Relaxed structures: In0.1875Ga0.8125As0.0625Sb0.9375/Al0.8125Ga0.1875Sb on GaSb(001)

Each layer is strained to the substrate's lattice, and an alloy is one quasirandom cell.

A superlattice of the two layers (Al19AsGa25In4Sb47), relaxed in r2SCAN:
96
Lattice="8.6394 0 0 0 8.6394 0 0 0 37.2206" pbc="T T T"
Ga 4.326 4.324 0.737
Ga 8.631 4.326 0.779
In 0.012 8.63 0.789
Ga 4.317 8.629 0.812
Sb 2.183 4.332 2.278
Sb 6.455 4.322 2.298
Sb 2.245 8.619 2.448
Sb 6.402 8.633 2.414
Ga 2.196 2.22 3.862
Ga 6.444 2.192 3.872
Ga 2.196 6.409 3.921
Ga 6.446 6.443 3.889
Sb 0.004 2.26 5.335
Sb 4.315 2.19 5.443
Sb 8.623 6.365 5.385
Sb 4.34 6.441 5.49
In 0.031 0.013 6.955
Ga 4.305 0.016 6.957
Ga 4.403 4.292 7.038
Ga 8.568 4.288 7.024
As 6.473 4.23 8.419
Sb 6.395 0.099 8.53
Sb 2.18 4.317 8.512
Sb 2.256 0 8.624
Ga 6.445 2.302 9.991
In 6.447 6.355 9.993
Ga 2.196 2.201 10.095
Ga 2.205 6.439 10.099
Sb 8.616 2.275 11.521
Sb 4.344 2.216 11.64
Sb 0.069 6.383 11.609
Sb 4.264 6.455 11.73
Ga 4.327 0.037 13.182
In 8.623 0.034 13.171
Ga 0.017 4.304 13.204
Ga 4.306 4.31 13.253
Sb 6.49 4.32 14.743
Sb 2.243 0.029 14.8
Sb 6.388 0.007 14.816
Sb 2.15 4.298 14.774
Ga 2.176 2.173 16.338
Ga 6.459 2.185 16.309
Ga 2.177 6.472 16.287
Ga 6.459 6.46 16.303
Sb 8.628 2.157 17.834
Sb 0.002 6.49 17.809
Sb 4.327 2.186 17.875
Sb 4.315 6.454 17.851
Ga 4.32 4.327 19.415
Al 8.636 4.331 19.364
Al 4.323 8.632 19.385
Al 8.633 8.634 19.381
Sb 2.16 -0.001 20.929
Sb 2.153 4.322 20.928
Sb 6.482 4.33 20.935
Sb 6.477 8.628 20.943
Al 2.159 2.163 22.479
Al 6.476 2.162 22.482
Al 2.158 6.478 22.479
Ga 6.474 6.473 22.486
Sb 4.317 2.165 24.033
Sb 8.638 2.16 24.028
Sb 4.322 6.474 24.029
Sb 8.631 6.479 24.023
Al 4.321 -0.001 25.58
Ga 4.32 4.321 25.572
Al 8.635 4.321 25.573
Al 8.635 8.638 25.576
Sb 6.478 -0.001 27.131
Sb 2.165 4.32 27.118
Sb 6.47 4.318 27.121
Sb 2.157 8.636 27.128
Al 2.16 2.161 28.677
Al 6.475 2.162 28.677
Al 2.16 6.475 28.677
Al 6.475 6.475 28.677
Sb 4.319 2.154 30.23
Sb 8.635 2.161 30.232
Sb 4.318 6.481 30.228
Sb 8.637 6.473 30.229
Ga 4.322 4.319 31.75
Al 8.635 4.319 31.789
Al 4.32 8.635 31.793
Al 8.635 8.635 31.783
Sb 2.155 -0.001 33.339
Sb 2.189 4.315 33.304
Sb 6.447 4.316 33.316
Sb 6.481 8.629 33.347
Al 2.18 2.172 34.877
Al 6.457 2.164 34.886
Al 2.178 6.462 34.866
Ga 6.454 6.459 34.87
Sb 0.002 2.246 36.385
Sb 8.63 6.39 36.365
Sb 4.324 6.494 36.447
Sb 4.315 2.139 36.467
